Relaxed structures from a DFT study of these cases:
- a regular C-C bond with added F near the interface of SiO2 on the polar faces of 4H-SiC (model 4)
- a regular C-C bond near the interface of SiO2 on the polar faces of 4H-SiC (model 4)

They can include metastable forms and reference structures, such as a clean host or a free molecule. Learned potentials proposed many of the starting structures, and made any amorphous part.

A periodic cell (C92FH8O62Si118, charge +1), relaxed in r2SCAN:
281
Lattice="11.0972 0 0 -0.4268 11.089 0 -0.2095 -0.4619 25.8273" pbc="T T T"
C 8.884 4.12 0.644
C 10.213 9.212 0.555
C 1.644 0.391 0.709
C 9.737 1.122 0.717
C 6.713 1.917 0.689
C 0.761 3.327 0.71
C 7.175 9.963 0.679
C 4.179 10.665 0.741
C 3.768 2.574 0.828
C 5.921 4.715 0.809
C 2.945 5.533 0.778
C -0.044 6.277 0.761
C 8.045 7.031 0.788
C 5.069 7.736 0.824
C 2.181 8.56 0.764
Si 6.314 0.152 1.251
Si 0.351 1.606 1.34
Si 8.451 2.371 1.294
Si 10.593 4.567 1.337
Si 1.679 6.787 1.301
Si 9.769 7.519 1.305
Si 0.803 9.746 1.308
Si 8.919 10.457 1.251
Si 3.348 0.841 1.371
Si 2.478 3.816 1.351
Si 7.627 5.304 1.368
Si 4.644 6.006 1.358
Si 6.769 8.238 1.376
Si 5.444 3.056 1.512
Si 3.841 8.971 1.51
C 6.349 0.129 3.195
C 0.364 1.599 3.233
C 8.471 2.35 3.211
C 10.604 4.558 3.235
C 1.663 6.791 3.22
C 9.765 7.524 3.216
C 0.796 9.726 3.216
C 8.911 10.461 3.18
C 3.355 0.848 3.265
C 5.477 3.061 3.349
C 2.491 3.814 3.255
C 7.624 5.295 3.261
C 4.655 6.019 3.264
C 6.775 8.257 3.264
C 3.809 8.987 3.348
Si 9.75 1.104 3.832
Si -0.053 6.291 3.842
Si 10.184 9.239 3.842
Si 7.201 9.986 3.839
Si 1.643 0.363 3.861
Si 6.779 1.834 3.878
Si 3.759 2.575 3.905
Si 0.784 3.325 3.864
Si 8.904 4.063 3.866
Si 5.925 4.8 3.905
Si 2.932 5.543 3.86
Si 8.062 7.025 3.865
Si 5.084 7.744 3.909
Si 2.076 8.499 3.879
Si 4.229 10.728 3.889
C 9.751 1.104 5.736
C -0.057 6.285 5.742
C 10.182 9.244 5.74
C 7.197 9.985 5.744
C 1.646 0.367 5.757
C 6.778 1.839 5.773
C 3.776 2.58 5.786
C 0.787 3.321 5.756
C 8.905 4.058 5.758
C 5.925 4.802 5.785
C 2.93 5.543 5.755
C 8.055 7.022 5.759
C 5.071 7.757 5.789
C 2.072 8.502 5.768
C 4.221 10.726 5.778
Si 8.054 0.609 6.39
Si 5.069 1.354 6.408
Si 2.068 2.096 6.392
Si 10.18 2.824 6.384
Si 7.205 3.566 6.399
Si 4.21 4.309 6.388
Si 1.219 5.048 6.371
Si 9.334 5.786 6.377
Si 6.348 6.529 6.401
Si 3.356 7.265 6.391
Si 0.362 8.01 6.379
Si 8.474 8.753 6.373
Si 5.496 9.49 6.402
Si 2.507 10.229 6.388
Si 10.605 10.968 6.371
C -0.062 -0.114 8.27
C 8.051 0.609 8.291
C 5.072 1.35 8.314
C 2.076 2.105 8.291
C 10.18 2.822 8.295
C 7.207 3.568 8.301
C 4.217 4.306 8.278
C 1.219 5.045 8.266
C 9.328 5.786 8.276
C 6.336 6.533 8.289
C 3.353 7.26 8.29
C 0.361 8.011 8.28
C 8.469 8.756 8.273
C 5.49 9.492 8.314
C 2.506 10.229 8.29
Si 1.647 0.38 8.882
Si 9.748 1.095 8.92
Si 6.785 1.843 8.925
Si 3.794 2.588 8.903
Si 0.785 3.332 8.904
Si 8.914 4.064 8.92
Si 5.922 4.805 8.897
Si 2.929 5.523 8.886
Si -0.059 6.274 8.88
Si 8.042 7.026 8.881
Si 5.055 7.764 8.92
Si 2.077 8.498 8.894
Si 10.174 9.256 8.882
Si 7.201 9.984 8.93
Si 4.206 10.717 8.94
C 1.646 0.392 10.762
C 9.738 1.087 10.831
C 6.795 1.844 10.821
C 3.814 2.587 10.808
C 0.777 3.332 10.812
C 8.92 4.071 10.832
C 5.923 4.809 10.78
C 2.93 5.499 10.776
C -0.052 6.274 10.763
C 8.037 7.033 10.753
C 5.045 7.767 10.825
C 2.076 8.492 10.783
C 10.176 9.262 10.767
C 7.192 9.988 10.842
C 4.195 10.718 10.875
Si 9.759 7.522 11.322
Si 0.797 9.748 11.348
Si 3.334 0.892 11.411
Si 0.342 1.597 11.399
Si 5.538 3.088 11.425
Si 2.5 3.764 11.399
Si 7.626 5.315 11.402
Si 4.625 6.023 11.401
Si 1.663 6.745 11.37
Si 6.766 8.259 11.431
Si 6.344 0.137 11.485
Si 8.496 2.348 11.478
Si 10.617 4.59 11.477
Si 3.751 8.98 11.492
Si 8.899 10.445 11.505
C 9.768 7.523 13.142
C 1.708 6.674 13.222
C 0.825 9.767 13.196
C 0.31 1.588 13.266
C 5.709 3.14 13.309
C 2.521 3.597 13.341
C 7.635 5.347 13.283
C 4.602 6.007 13.279
C 6.767 8.25 13.328
C 6.325 0.161 13.395
C 3.277 1.027 13.366
C 8.536 2.364 13.406
C 10.629 4.631 13.49
C 3.723 8.993 13.477
C 8.894 10.406 13.541
H 4.751 2.884 13.729
Si 8.126 7.055 13.829
Si 1.532 0.348 13.888
C 3.148 2.386 13.889
Si 5.938 4.865 13.899
Si 2.937 5.445 13.925
Si 0.001 6.489 13.949
Si 5.079 7.711 13.949
Si 9.759 1.083 14.005
Si 6.86 1.874 14.027
Si 0.698 3.268 13.992
Si 8.865 4.138 14.022
Si 1.899 8.415 13.954
Si 10.327 9.096 13.955
Si 4.18 10.764 14.024
Si 7.108 9.942 14.074
F 3.42 2.468 15.202
C 0.371 8.018 15.17
O 8.446 7.006 15.442
O 1.42 0.42 15.525
O 5.709 4.931 15.52
O 2.82 5.389 15.538
O 9.998 1.159 15.644
O 0.75 3.008 15.62
O 8.603 4.374 15.641
O 5.35 7.51 15.56
O 6.982 1.92 15.654
O 6.728 9.87 15.696
O 4.219 10.695 15.652
Si 0.392 1.512 16.211
H 0.373 8.064 16.252
Si 8.464 5.768 16.502
Si 5.619 6.218 16.527
Si 5.431 10.226 16.648
Si 2.898 5.484 17.156
Si 6.742 1.863 17.254
O 7.056 6.052 17.311
O 9.798 5.742 17.395
O 1.445 6.103 17.535
O 4.309 6.255 17.483
O 6.243 0.376 17.591
O 5.541 2.893 17.565
O 0.531 1.449 17.785
O 4.853 9.191 17.766
O 3.189 4.099 17.933
O 8.034 2.036 18.225
Si -0.021 6.21 18.253
O -0.355 7.764 18.579
Si 4.482 3.424 18.664
O 10.495 10.378 19.164
Si 0.232 0.868 19.266
Si 4.582 9.593 19.334
O 3.941 -0.292 19.49
O 3.787 2.247 19.472
O 0.047 5.229 19.557
Si -0.016 8.946 19.635
O 5.394 4.312 19.685
Si 8.498 1.976 19.8
O 1.587 8.999 19.756
O 10.117 1.776 19.852
O 5.98 9.951 19.996
O 1.598 0.94 20.126
Si 3.218 0.956 20.207
O 2.244 6.457 20.229
O 4.031 8.334 20.195
O 7.922 3.385 20.4
Si 2.526 8.008 20.629
O 7.928 0.761 20.721
Si 1.085 5.441 20.769
Si 6.438 3.889 20.869
O 8.283 9.295 20.947
O -0.509 8.47 21.102
Si 7.069 10.337 21.085
O 1.82 4.144 21.407
O 5.806 2.59 21.589
O 8.563 6.753 21.72
O 3.647 1.082 21.772
Si 9.158 8.256 21.807
O 6.534 5.139 21.884
O 0.395 6.162 22.043
O 2.141 8.204 22.205
Si 4.579 2.16 22.527
O 6.546 10.068 22.598
Si 7.485 6.108 22.752
Si 2.456 4.367 22.905
O 3.803 3.514 22.957
Si 1.389 7.016 23.036
O 2.619 5.949 23.303
O 6.631 7.378 23.381
O 9.186 8.553 23.413
Si 6.243 8.946 23.734
O 5.211 1.536 23.89
O 8.238 5.18 23.891
O 4.636 9.033 23.949
O 7.658 2.551 24.047
O 2.969 -0.341 24.143
O 0.984 1.429 24.108
O 10.126 3.265 24.091
O 1.486 3.92 24.091
O -0.017 10.054 24.073
O 0.333 7.461 24.18
Si 10.377 8.675 24.517
Si 8.655 3.736 24.576
Si 1.47 0.004 24.678
Si 0.473 2.847 24.69
Si 6.277 2.277 24.861
Si 3.464 9.628 24.874
O 7.037 9.47 25.051
O 5.744 3.836 25.218
O 2.452 8.331 25.203
H 9.535 0.671 25.444
H 2.772 5.082 25.514
H -0.257 5.798 25.493
H 7.798 6.569 25.524
H 3.625 2.124 25.562
H 4.799 7.28 25.558

A periodic cell (C92FH8O62Si118, net moment 1 μB), relaxed in r2SCAN:
281
Lattice="11.0972 0 0 -0.4268 11.089 0 -0.2095 -0.4619 25.8273" pbc="T T T"
C 8.885 4.118 0.644
C 10.215 9.212 0.553
C 1.646 0.391 0.709
C 9.738 1.121 0.716
C 6.713 1.916 0.687
C 0.762 3.327 0.71
C 7.176 9.962 0.681
C 4.18 10.664 0.74
C 3.769 2.573 0.828
C 5.921 4.714 0.809
C 2.947 5.532 0.777
C -0.043 6.277 0.759
C 8.046 7.03 0.787
C 5.07 7.735 0.824
C 2.183 8.559 0.764
Si 6.315 0.15 1.254
Si 0.352 1.606 1.343
Si 8.451 2.37 1.296
Si 10.595 4.567 1.34
Si 1.681 6.786 1.304
Si 9.77 7.518 1.306
Si 0.805 9.745 1.31
Si 8.92 10.457 1.254
Si 3.349 0.84 1.374
Si 2.479 3.816 1.354
Si 7.628 5.302 1.37
Si 4.645 6.005 1.361
Si 6.771 8.237 1.379
Si 5.445 3.055 1.515
Si 3.842 8.97 1.513
C 6.35 0.128 3.194
C 0.365 1.598 3.233
C 8.472 2.349 3.21
C 10.605 4.556 3.235
C 1.664 6.79 3.22
C 9.766 7.523 3.215
C 0.797 9.725 3.215
C 8.913 10.46 3.179
C 3.356 0.847 3.265
C 5.478 3.06 3.349
C 2.492 3.812 3.255
C 7.625 5.293 3.26
C 4.656 6.018 3.264
C 6.776 8.256 3.263
C 3.811 8.987 3.347
Si 9.751 1.103 3.836
Si -0.051 6.29 3.846
Si 10.185 9.238 3.846
Si 7.202 9.985 3.843
Si 1.644 0.363 3.866
Si 6.78 1.833 3.883
Si 3.76 2.573 3.911
Si 0.785 3.324 3.869
Si 8.905 4.061 3.87
Si 5.925 4.799 3.909
Si 2.933 5.542 3.865
Si 8.063 7.024 3.869
Si 5.086 7.743 3.913
Si 2.077 8.498 3.883
Si 4.23 10.727 3.894
C 9.753 1.103 5.736
C -0.056 6.283 5.74
C 10.184 9.243 5.739
C 7.199 9.984 5.742
C 1.648 0.366 5.757
C 6.779 1.837 5.773
C 3.776 2.578 5.786
C 0.789 3.32 5.756
C 8.907 4.057 5.757
C 5.925 4.801 5.784
C 2.931 5.542 5.754
C 8.057 7.021 5.757
C 5.073 7.756 5.787
C 2.073 8.502 5.766
C 4.223 10.726 5.778
Si 8.056 0.608 6.396
Si 5.07 1.353 6.417
Si 2.07 2.095 6.401
Si 10.182 2.824 6.392
Si 7.207 3.565 6.404
Si 4.21 4.307 6.396
Si 1.22 5.047 6.377
Si 9.335 5.784 6.381
Si 6.349 6.527 6.404
Si 3.357 7.264 6.396
Si 0.364 8.009 6.383
Si 8.476 8.752 6.377
Si 5.498 9.489 6.406
Si 2.508 10.229 6.394
Si 10.608 10.967 6.378
C -0.059 -0.114 8.27
C 8.054 0.608 8.29
C 5.072 1.35 8.316
C 2.078 2.105 8.294
C 10.182 2.822 8.296
C 7.208 3.566 8.299
C 4.216 4.303 8.28
C 1.22 5.044 8.265
C 9.329 5.784 8.274
C 6.337 6.532 8.285
C 3.355 7.26 8.287
C 0.362 8.01 8.278
C 8.471 8.754 8.271
C 5.492 9.491 8.31
C 2.508 10.229 8.288
Si 1.652 0.38 8.895
Si 9.751 1.095 8.929
Si 6.787 1.84 8.931
Si 3.793 2.586 8.925
Si 0.788 3.332 8.918
Si 8.915 4.062 8.928
Si 5.922 4.804 8.902
Si 2.93 5.523 8.894
Si -0.058 6.272 8.886
Si 8.042 7.024 8.885
Si 5.057 7.764 8.924
Si 2.078 8.498 8.899
Si 10.176 9.255 8.887
Si 7.203 9.983 8.934
Si 4.208 10.715 8.949
C 1.654 0.391 10.765
C 9.743 1.087 10.832
C 6.799 1.84 10.816
C 3.814 2.586 10.824
C 0.781 3.334 10.815
C 8.919 4.07 10.832
C 5.923 4.809 10.775
C 2.93 5.502 10.771
C -0.054 6.273 10.761
C 8.037 7.031 10.751
C 5.048 7.766 10.82
C 2.076 8.492 10.779
C 10.177 9.261 10.763
C 7.197 9.987 10.839
C 4.2 10.713 10.867
Si 9.759 7.521 11.325
Si 0.351 1.598 11.413
Si 5.545 3.088 11.433
Si 2.503 3.773 11.436
Si 7.623 5.312 11.407
Si 4.625 6.023 11.404
Si 1.663 6.745 11.37
Si 6.767 8.259 11.433
Si 0.797 9.748 11.357
Si 6.347 0.135 11.488
Si 3.344 0.883 11.451
Si 8.497 2.346 11.483
Si 10.616 4.588 11.49
Si 3.752 8.979 11.493
Si 8.903 10.445 11.511
C 9.758 7.519 13.139
C 1.703 6.674 13.215
C 0.807 9.755 13.196
C 0.322 1.587 13.269
C 5.708 3.136 13.298
C 7.622 5.346 13.285
C 4.604 6.014 13.277
C 6.768 8.254 13.326
C 6.336 0.156 13.393
C 3.265 0.972 13.382
C 8.536 2.36 13.405
C 2.482 3.632 13.359
C 10.608 4.629 13.491
C 3.724 8.99 13.467
C 8.9 10.406 13.536
H 4.694 2.843 13.623
Si 8.12 7.051 13.824
Si 1.571 0.347 13.883
C 3.187 2.399 13.912
Si 5.922 4.853 13.893
Si 2.934 5.428 13.905
Si -0.004 6.479 13.94
Si 5.075 7.713 13.94
Si 1.891 8.413 13.942
Si 10.328 9.091 13.948
Si 9.773 1.087 14.001
Si 6.85 1.877 14.015
Si 0.73 3.284 13.979
Si 8.86 4.14 14.016
Si 4.168 10.779 14.001
Si 7.115 9.948 14.067
C 0.365 8.008 15.165
F 3.462 2.478 15.257
O 8.44 7.009 15.44
O 1.409 0.408 15.526
O 5.71 4.936 15.518
O 2.825 5.426 15.529
O 9.994 1.16 15.643
O 6.982 1.922 15.648
O 0.74 3.017 15.617
O 8.597 4.374 15.641
O 5.349 7.52 15.558
O 4.226 10.674 15.637
O 6.746 9.873 15.696
Si 0.398 1.518 16.188
H 0.369 8.055 16.246
Si 8.458 5.769 16.493
Si 5.618 6.225 16.517
Si 5.435 10.224 16.628
Si 2.903 5.491 17.138
Si 6.738 1.86 17.241
O 7.054 6.057 17.311
O 9.79 5.748 17.396
O 1.45 6.109 17.541
O 4.314 6.258 17.485
O 6.23 0.377 17.582
O 5.557 2.903 17.578
O 0.528 1.456 17.772
O 4.867 9.192 17.765
O 3.188 4.111 17.932
O 8.031 2.019 18.224
Si -0.021 6.213 18.239
O -0.356 7.766 18.584
Si 4.481 3.435 18.653
Si 0.233 0.879 19.246
O 10.494 10.385 19.164
Si 4.581 9.606 19.32
O 3.932 -0.285 19.475
O 3.79 2.261 19.474
O 0.048 5.239 19.553
Si -0.017 8.953 19.629
O 5.386 4.322 19.691
O 10.119 1.782 19.848
Si 8.499 1.973 19.791
O 1.585 9.004 19.758
O 5.965 9.982 20.006
O 1.596 0.95 20.118
Si 3.215 0.965 20.192
O 2.253 6.463 20.234
O 4.033 8.35 20.192
O 7.918 3.382 20.393
Si 2.53 8.016 20.624
O 7.945 0.763 20.733
Si 1.087 5.449 20.759
Si 6.436 3.89 20.861
O 8.264 9.281 20.942
O -0.512 8.485 21.102
Si 7.068 10.343 21.086
O 1.816 4.149 21.404
O 5.806 2.595 21.593
O 8.574 6.75 21.725
O 3.646 1.083 21.763
Si 9.157 8.259 21.803
O 6.541 5.138 21.883
O 0.397 6.17 22.036
O 2.146 8.21 22.204
Si 4.575 2.16 22.521
O 6.552 10.071 22.603
Si 7.49 6.106 22.751
Si 2.45 4.37 22.901
O 3.793 3.511 22.957
Si 1.391 7.021 23.029
O 2.618 5.952 23.301
O 6.636 7.377 23.378
O 9.186 8.56 23.41
Si 6.248 8.945 23.734
O 5.207 1.538 23.887
O 8.241 5.177 23.892
O 4.64 9.031 23.949
O 7.655 2.549 24.047
O 2.971 -0.344 24.142
O 0.996 1.433 24.108
O 10.123 3.254 24.092
O 1.475 3.928 24.086
O -0.018 10.06 24.073
O 0.333 7.466 24.174
Si 10.377 8.679 24.515
Si 8.654 3.731 24.578
Si 1.474 0.005 24.679
Si 0.475 2.847 24.691
Si 6.273 2.276 24.86
Si 3.467 9.626 24.875
O 7.04 9.467 25.053
O 5.743 3.836 25.217
O 2.454 8.329 25.201
H 9.536 0.67 25.444
H 2.773 5.08 25.514
H -0.255 5.797 25.492
H 7.798 6.569 25.524
H 3.625 2.123 25.561
H 4.801 7.278 25.558

A periodic cell (C92FH8O62Si118, charge +1), relaxed in r2SCAN:
281
Lattice="11.0972 0 0 -0.4268 11.089 0 -0.2095 -0.4619 25.8273" pbc="T T T"
C 8.885 4.115 0.643
C 10.211 9.21 0.553
C 1.643 0.388 0.706
C 9.737 1.118 0.715
C 6.713 1.913 0.685
C 0.761 3.324 0.707
C 7.175 9.959 0.681
C 4.179 10.661 0.736
C 3.768 2.57 0.825
C 5.921 4.711 0.807
C 2.946 5.529 0.774
C -0.045 6.273 0.758
C 8.045 7.027 0.788
C 5.07 7.731 0.821
C 2.181 8.556 0.759
Si 6.314 0.148 1.249
Si 0.35 1.603 1.337
Si 8.45 2.367 1.292
Si 2.478 3.812 1.348
Si 10.593 4.563 1.336
Si 1.679 6.783 1.297
Si 9.769 7.515 1.303
Si 0.803 9.742 1.303
Si 8.919 10.455 1.252
Si 3.347 0.836 1.368
Si 7.628 5.299 1.367
Si 4.644 6.001 1.355
Si 6.77 8.234 1.375
Si 5.445 3.051 1.51
Si 3.841 8.967 1.505
C 6.349 0.125 3.192
C 0.363 1.595 3.231
C 8.471 2.345 3.21
C 10.603 4.553 3.234
C 1.663 6.785 3.216
C 9.765 7.519 3.214
C 0.795 9.721 3.211
C 8.913 10.458 3.179
C 3.354 0.842 3.261
C 5.477 3.055 3.347
C 2.491 3.808 3.252
C 7.625 5.289 3.261
C 4.657 6.012 3.261
C 6.777 8.253 3.262
C 3.81 8.982 3.342
Si 9.75 1.101 3.833
Si -0.052 6.286 3.839
Si 10.184 9.235 3.84
Si 7.203 9.983 3.837
Si 1.641 0.358 3.857
Si 6.78 1.829 3.878
Si 3.759 2.569 3.903
Si 0.783 3.32 3.862
Si 8.905 4.057 3.867
Si 5.925 4.793 3.903
Si 2.933 5.537 3.856
Si 8.063 7.021 3.864
Si 5.086 7.739 3.903
Si 2.076 8.494 3.872
Si 4.229 10.723 3.884
C 9.751 1.102 5.741
C -0.057 6.278 5.739
C 10.182 9.239 5.738
C 7.202 9.984 5.742
C 1.644 0.361 5.752
C 6.779 1.834 5.774
C 3.775 2.572 5.783
C 0.787 3.316 5.754
C 8.907 4.051 5.762
C 5.926 4.794 5.784
C 2.932 5.537 5.751
C 8.056 7.016 5.757
C 5.075 7.75 5.779
C 2.071 8.497 5.758
C 4.223 10.721 5.771
Si 8.054 0.609 6.398
Si 5.07 1.348 6.405
Si 2.066 2.09 6.388
Si 10.184 2.821 6.392
Si 7.207 3.559 6.403
Si 4.21 4.3 6.386
Si 1.22 5.043 6.368
Si 9.334 5.78 6.376
Si 6.349 6.52 6.395
Si 3.359 7.263 6.378
Si 0.362 8.004 6.374
Si 8.475 8.747 6.371
Si 5.502 9.484 6.39
Si 2.507 10.224 6.378
Si 10.603 10.963 6.371
C -0.069 -0.12 8.27
C 8.05 0.614 8.309
C 5.072 1.342 8.31
C 2.07 2.096 8.285
C 10.189 2.821 8.31
C 7.209 3.561 8.31
C 4.215 4.292 8.278
C 1.224 5.043 8.264
C 9.328 5.779 8.276
C 6.337 6.52 8.284
C 3.359 7.262 8.271
C 0.36 8.005 8.275
C 8.467 8.748 8.271
C 5.502 9.484 8.293
C 2.507 10.225 8.274
Si 1.644 0.369 8.877
Si 9.753 1.096 8.936
Si 6.774 1.844 8.941
Si 3.782 2.568 8.899
Si 0.8 3.333 8.917
Si 8.919 4.059 8.93
Si 5.918 4.794 8.896
Si 2.937 5.529 8.868
Si -0.06 6.268 8.877
Si 8.04 7.016 8.879
Si 5.063 7.762 8.899
Si 2.079 8.496 8.877
Si 10.17 9.247 8.88
Si 7.204 9.98 8.928
Si 4.215 10.699 8.919
C 1.641 0.371 10.747
C 2.947 5.522 10.746
C 3.782 2.546 10.804
C 0.811 3.342 10.843
C 8.927 4.064 10.846
C 5.912 4.795 10.789
C -0.055 6.264 10.759
C 8.032 7.017 10.755
C 5.064 7.767 10.798
C 2.076 8.489 10.759
C 10.165 9.249 10.763
C 7.201 9.991 10.842
C 4.215 10.683 10.824
C 9.746 1.098 10.855
C 6.766 1.855 10.865
Si 1.659 6.752 11.337
Si 9.754 7.508 11.323
Si 0.786 9.733 11.339
Si 3.342 0.805 11.411
Si 0.372 1.6 11.415
Si 5.458 3.086 11.419
Si 2.55 3.807 11.396
Si 7.622 5.296 11.402
Si 4.636 6.045 11.379
Si 6.776 8.262 11.425
Si 6.335 0.121 11.484
Si 8.48 2.349 11.498
Si 10.633 4.58 11.5
Si 3.759 8.956 11.463
Si 8.908 10.449 11.513
C 9.744 7.488 13.143
C 1.675 6.708 13.182
C 0.774 9.727 13.179
C 3.29 0.627 13.294
C 0.374 1.61 13.279
C 2.705 3.771 13.341
C 7.609 5.298 13.29
C 4.63 6.06 13.259
C 6.786 8.267 13.324
C 6.308 0.137 13.396
C 8.447 2.368 13.428
C 5.313 3.136 13.373
C 3.735 8.895 13.439
C 10.675 4.593 13.522
C 8.915 10.424 13.556
H 3.528 1.585 13.72
Si 8.107 7.037 13.829
Si 1.578 0.293 13.875
C 3.943 3.21 13.891
Si 5.897 4.903 13.909
Si 2.95 5.614 13.899
Si -0.007 6.47 13.95
Si 5.109 7.719 13.934
Si 1.876 8.42 13.932
Si 9.775 1.121 14.017
Si 0.878 3.276 14.011
Si 8.879 4.116 14.045
Si 10.314 9.07 13.951
Si 4.177 10.613 13.98
Si 6.727 1.863 14.056
Si 7.133 9.961 14.082
F 3.862 2.921 15.198
C 0.366 7.998 15.165
O 8.425 6.994 15.441
O 1.435 0.375 15.519
O 5.711 4.962 15.526
O 2.828 5.526 15.515
O 10.041 1.248 15.645
O 0.926 2.99 15.633
O 5.373 7.53 15.554
O 4.215 10.579 15.617
O 6.909 1.95 15.665
O 8.602 4.37 15.659
O 6.759 9.889 15.708
Si 0.465 1.511 16.198
H 0.372 8.047 16.246
Si 8.465 5.768 16.512
Si 5.63 6.252 16.541
Si 5.427 10.198 16.637
Si 2.901 5.543 17.143
Si 6.694 1.863 17.271
O 7.06 6.059 17.327
O 9.804 5.759 17.394
O 1.447 6.144 17.535
O 4.319 6.297 17.49
O 6.162 0.383 17.565
O 5.532 2.922 17.603
O 0.576 1.441 17.777
O 4.885 9.175 17.788
O 3.187 4.145 17.899
O 8.001 1.992 18.224
Si -0.019 6.234 18.254
O -0.363 7.784 18.586
Si 4.451 3.461 18.674
O 10.481 10.394 19.166
Si 0.232 0.883 19.254
Si 4.577 9.627 19.336
O 3.923 -0.262 19.452
O 3.733 2.288 19.468
O 0.059 5.248 19.552
Si -0.024 8.967 19.641
O 5.357 4.343 19.706
O 10.115 1.807 19.811
Si 8.492 1.978 19.791
O 1.579 9.018 19.768
O 5.956 10.034 20.013
O 1.581 0.946 20.143
Si 3.201 0.974 20.195
O 2.255 6.481 20.231
O 4.029 8.378 20.215
O 7.902 3.393 20.365
Si 2.525 8.033 20.639
O 7.971 0.77 20.751
Si 1.095 5.46 20.764
Si 6.426 3.898 20.862
O 8.247 9.272 20.937
O 10.575 8.493 21.107
Si 7.07 10.354 21.098
O 1.826 4.16 21.399
O 5.805 2.588 21.575
O 8.572 6.747 21.724
O 3.651 1.083 21.757
Si 9.146 8.258 21.805
O 6.538 5.136 21.888
O 0.398 6.178 22.036
O 2.138 8.217 22.216
Si 4.58 2.161 22.517
O 6.553 10.078 22.611
Si 7.488 6.106 22.754
O 3.804 3.517 22.946
Si 2.458 4.373 22.9
Si 1.389 7.024 23.04
O 2.617 5.954 23.305
O 6.634 7.379 23.377
O 9.177 8.561 23.411
Si 6.246 8.946 23.735
O 5.212 1.539 23.881
O 8.239 5.179 23.895
O 4.639 9.031 23.946
O 7.659 2.549 24.044
O 2.968 -0.343 24.139
O 0.985 1.427 24.104
O 10.126 3.264 24.089
O 1.487 3.917 24.082
O -0.02 10.053 24.07
O 0.324 7.461 24.18
Si 10.37 8.677 24.514
Si 8.656 3.733 24.575
Si 1.47 0.001 24.674
Si 0.475 2.845 24.686
Si 6.277 2.275 24.857
Si 3.464 9.625 24.869
O 7.04 9.464 25.055
O 5.744 3.834 25.216
O 2.451 8.327 25.197
H 9.533 0.667 25.442
H 2.773 5.076 25.511
H -0.259 5.794 25.491
H 7.797 6.564 25.524
H 3.625 2.12 25.558
H 4.802 7.275 25.555
